Relaxed structures: MoCoRh5Ga

In MoCoRh5Ga, every Ga atom was replaced by Al, Ge, In or Pb. Each began in the structure of MoCoRh5Ga, and the atoms and the lattice relaxed within its symmetry.

MoCoRh5Ga (Pmmm), relaxed in LDA (VASP):
{"group": "Pmmm", "cell": {"a": 3.691, "b": 5.274, "c": 5.348}, "sites": [["Co", "1e", 0, 0.5, 0], ["Ga", "1g", 0, 0.5, 0.5], ["Mo", "1a", 0, 0, 0], ["Rh", "1c", 0, 0, 0.5], ["Rh", "4v", 0.5, 0.2532, 0.2437]]}

MoCoRh5Ga (Pmmm), relaxed in HSE06 (our DFT code):
{"group": "Pmmm", "cell": {"a": 3.704, "b": 5.31, "c": 5.397}, "sites": [["Co", "1e", 0, 0.5, 0], ["Ga", "1g", 0, 0.5, 0.5], ["Mo", "1a", 0, 0, 0], ["Rh", "1c", 0, 0, 0.5], ["Rh", "4v", 0.5, 0.2519, 0.2424]]}

MoCoRh5Ga (Pmmm), relaxed in HSEsol (our DFT code):
{"group": "Pmmm", "cell": {"a": 3.679, "b": 5.269, "c": 5.351}, "sites": [["Co", "1e", 0, 0.5, 0], ["Ga", "1g", 0, 0.5, 0.5], ["Mo", "1a", 0, 0, 0], ["Rh", "1c", 0, 0, 0.5], ["Rh", "4v", 0.5, 0.2522, 0.2427]]}

MoCoRh5Al (Pmmm), relaxed in PBEsol (our DFT code):
{"group": "Pmmm", "cell": {"a": 3.718, "b": 5.3, "c": 5.367}, "sites": [["Al", "1g", 0, 0.5, 0.5], ["Co", "1e", 0, 0.5, 0], ["Mo", "1a", 0, 0, 0], ["Rh", "1c", 0, 0, 0.5], ["Rh", "4v", 0.5, 0.2533, 0.2443]]}

MoCoRh5Al (Pmmm), relaxed in HSE06 (our DFT code):
{"group": "Pmmm", "cell": {"a": 3.707, "b": 5.297, "c": 5.374}, "sites": [["Al", "1g", 0, 0.5, 0.5], ["Co", "1e", 0, 0.5, 0], ["Mo", "1a", 0, 0, 0], ["Rh", "1c", 0, 0, 0.5], ["Rh", "4v", 0.5, 0.2528, 0.2438]]}

MoCoRh5Al (Pmmm), relaxed in HSEsol (our DFT code):
{"group": "Pmmm", "cell": {"a": 3.683, "b": 5.259, "c": 5.334}, "sites": [["Al", "1g", 0, 0.5, 0.5], ["Co", "1e", 0, 0.5, 0], ["Mo", "1a", 0, 0, 0], ["Rh", "1c", 0, 0, 0.5], ["Rh", "4v", 0.5, 0.2529, 0.2438]]}

MoCoRh5Ge (Pmmm), relaxed in PBEsol (our DFT code):
{"group": "Pmmm", "cell": {"a": 3.734, "b": 5.305, "c": 5.369}, "sites": [["Co", "1e", 0, 0.5, 0], ["Ge", "1g", 0, 0.5, 0.5], ["Mo", "1a", 0, 0, 0], ["Rh", "1c", 0, 0, 0.5], ["Rh", "4v", 0.5, 0.2515, 0.2433]]}

MoCoRh5Ge (Pmmm), relaxed in HSE06 (our DFT code):
{"group": "Pmmm", "cell": {"a": 3.722, "b": 5.301, "c": 5.38}, "sites": [["Co", "1e", 0, 0.5, 0], ["Ge", "1g", 0, 0.5, 0.5], ["Mo", "1a", 0, 0, 0], ["Rh", "1c", 0, 0, 0.5], ["Rh", "4v", 0.5, 0.2512, 0.2429]]}

MoCoRh5Ge (Pmmm), relaxed in HSEsol (our DFT code):
{"group": "Pmmm", "cell": {"a": 3.696, "b": 5.261, "c": 5.337}, "sites": [["Co", "1e", 0, 0.5, 0], ["Ge", "1g", 0, 0.5, 0.5], ["Mo", "1a", 0, 0, 0], ["Rh", "1c", 0, 0, 0.5], ["Rh", "4v", 0.5, 0.2514, 0.2431]]}

MoCoRh5In (Pmmm), spin-polarized, relaxed in PBEsol (our DFT code):
{"group": "Pmmm", "cell": {"a": 3.756, "b": 5.406, "c": 5.477}, "sites": [["Co", "1e", 0, 0.5, 0], ["In", "1g", 0, 0.5, 0.5], ["Mo", "1a", 0, 0, 0], ["Rh", "1c", 0, 0, 0.5], ["Rh", "4v", 0.5, 0.2464, 0.237]]}

MoCoRh5In (Pmmm), spin-polarized, relaxed in HSEsol (our DFT code) (doubtful):
{"group": "Pmmm", "cell": {"a": 3.696, "b": 5.455, "c": 5.515}, "sites": [["Co", "1e", 0, 0.5, 0], ["In", "1g", 0, 0.5, 0.5], ["Mo", "1a", 0, 0, 0], ["Rh", "1c", 0, 0, 0.5], ["Rh", "4v", 0.5, 0.243, 0.2384]]}

MoCoRh5Pb (Pmmm), relaxed in PBEsol (our DFT code):
{"group": "Pmmm", "cell": {"a": 3.785, "b": 5.453, "c": 5.522}, "sites": [["Co", "1e", 0, 0.5, 0], ["Mo", "1a", 0, 0, 0], ["Pb", "1g", 0, 0.5, 0.5], ["Rh", "1c", 0, 0, 0.5], ["Rh", "4v", 0.5, 0.2425, 0.2337]]}

MoCoRh5Pb (Pmmm), relaxed in LDA (VASP):
{"group": "Pmmm", "cell": {"a": 3.765, "b": 5.416, "c": 5.484}, "sites": [["Co", "1e", 0, 0.5, 0], ["Mo", "1a", 0, 0, 0], ["Pb", "1g", 0, 0.5, 0.5], ["Rh", "1c", 0, 0, 0.5], ["Rh", "4v", 0.5, 0.2429, 0.2338]]}

MoCoRh5Pb (Pmmm), relaxed in HSE06 (our DFT code):
{"group": "Pmmm", "cell": {"a": 3.762, "b": 5.457, "c": 5.549}, "sites": [["Co", "1e", 0, 0.5, 0], ["Mo", "1a", 0, 0, 0], ["Pb", "1g", 0, 0.5, 0.5], ["Rh", "1c", 0, 0, 0.5], ["Rh", "4v", 0.5, 0.2418, 0.2323]]}

MoCoRh5Pb (Pmmm), relaxed in HSEsol (our DFT code):
{"group": "Pmmm", "cell": {"a": 3.74, "b": 5.411, "c": 5.496}, "sites": [["Co", "1e", 0, 0.5, 0], ["Mo", "1a", 0, 0, 0], ["Pb", "1g", 0, 0.5, 0.5], ["Rh", "1c", 0, 0, 0.5], ["Rh", "4v", 0.5, 0.2423, 0.2329]]}

MoCoRh5Pb (Pmmm), held on the lattice of MoCoRh5Ga, relaxed in r2SCAN (our DFT code):
{"group": "Pmmm", "cell": {"a": 3.728, "b": 5.331, "c": 5.414}, "sites": [["Co", "1e", 0, 0.5, 0], ["Mo", "1a", 0, 0, 0], ["Pb", "1g", 0, 0.5, 0.5], ["Rh", "1c", 0, 0, 0.5], ["Rh", "4v", 0.5, 0.2448, 0.2354]]}

MoCoRh5Pb (Pmmm), held on the lattice of MoCoRh5Ga, relaxed in PBEsol (our DFT code):
{"group": "Pmmm", "cell": {"a": 3.714, "b": 5.309, "c": 5.382}, "sites": [["Co", "1e", 0, 0.5, 0], ["Mo", "1a", 0, 0, 0], ["Pb", "1g", 0, 0.5, 0.5], ["Rh", "1c", 0, 0, 0.5], ["Rh", "4v", 0.5, 0.2448, 0.2357]]}

MoCoRh5Pb (Pmmm), held on the lattice of MoCoRh5Ga, relaxed in HSE06 (our DFT code):
{"group": "Pmmm", "cell": {"a": 3.704, "b": 5.311, "c": 5.396}, "sites": [["Co", "1e", 0, 0.5, 0], ["Mo", "1a", 0, 0, 0], ["Pb", "1g", 0, 0.5, 0.5], ["Rh", "1c", 0, 0, 0.5], ["Rh", "4v", 0.5, 0.2442, 0.2349]]}

MoCoRh5Pb (Pmmm), held on the lattice of MoCoRh5Ga, relaxed in HSEsol (our DFT code):
{"group": "Pmmm", "cell": {"a": 3.679, "b": 5.269, "c": 5.351}, "sites": [["Co", "1e", 0, 0.5, 0], ["Mo", "1a", 0, 0, 0], ["Pb", "1g", 0, 0.5, 0.5], ["Rh", "1c", 0, 0, 0.5], ["Rh", "4v", 0.5, 0.2446, 0.2353]]}
